Relaxed structures: P-3m1 PdTe2(0001) on Fm-3m Co2FeAl(111)

1 cell of PdTe2(0001) on 1 of Co2FeAl(111), with [1-210] along [10-1]; the film is strained by −1.6% and −1.6% in the plane and +2.2% along its normal. The learned potential PET-MAD placed the film on the substrate, for up to three pairs of terminations. DFT then relaxed up to 6 Å on each side of the interface, with the rest of the substrate held and the rest of the film rigid, and the same atoms of each slab alone.

The interface (4 Al, 8 Co, 4 Fe, 3 Pd and 6 Te atoms), relaxed in r2SCAN+rVV10:
25
Lattice="3.9907 0 0 -1.9953 3.456 0 0 0 40.32" pbc="T T F"
Al 1.995 1.152 6.684
Co 0 2.304 7.499
Fe 0 0 8.314
Co 1.995 1.152 9.128
Al 0 2.304 9.943
Co 0 0 10.758
Fe 1.995 1.152 11.572
Co 0 2.304 12.387
Al 0 0 13.201
Co 1.996 1.152 14.025
Fe 0.001 2.303 14.831
Co -1.994 3.456 15.659
Al 1.997 1.151 16.456
Co 0.002 2.303 17.325
Fe -1.993 3.456 18.052
Co 1.998 1.15 18.902
Te 0.002 2.306 19.993
Pd 1.997 1.175 21.715
Te -0.007 0.028 23.101
Te -0.004 2.331 25.484
Pd 1.992 1.179 26.891
Te -0.004 0.027 28.298
Te -0.004 2.328 30.795
Pd 1.993 1.177 32.175
Te -0.003 0.025 33.585

The strained slab of P-3m1 PdTe2(0001) alone (3 Pd and 6 Te atoms), relaxed in r2SCAN+rVV10:
9
Lattice="3.9907 0 0 -1.9953 3.456 0 0 0 26.88" pbc="T T F"
Te 0.005 2.332 6.746
Pd 2 1.179 8.156
Te 0.004 0.028 9.535
Te 0.006 2.333 12.033
Pd 2.002 1.181 13.439
Te 0.006 0.029 14.846
Te 0.006 2.331 17.343
Pd 2.003 1.18 18.723
Te 0.007 0.028 20.134

The interface (4 Al, 8 Co, 4 Fe, 3 Pd and 6 Te atoms), relaxed in r2SCAN+rVV10:
25
Lattice="3.9907 0 0 -1.9953 3.456 0 0 0 40.32" pbc="T T F"
Co 0 0 6.644
Al 1.995 1.152 7.458
Co 0 2.304 8.273
Fe 0 0 9.088
Co 1.995 1.152 9.902
Al 0 2.304 10.717
Co 0 0 11.531
Fe 1.995 1.152 12.346
Co 0 2.304 13.161
Al -1.994 3.455 13.97
Co 1.997 1.151 14.799
Fe 0.001 2.304 15.596
Co -1.994 3.455 16.458
Al 1.996 1.152 17.215
Co 0 2.304 18.106
Fe 3.989 0.001 18.84
Te 1.997 1.151 20.224
Pd -1.992 3.454 21.812
Te 0.004 2.301 23.22
Te 1.987 1.156 25.612
Pd 3.983 0.004 27.018
Te -0.008 2.308 28.425
Te 1.987 1.153 30.922
Pd 3.984 0.002 32.303
Te -0.008 2.306 33.713
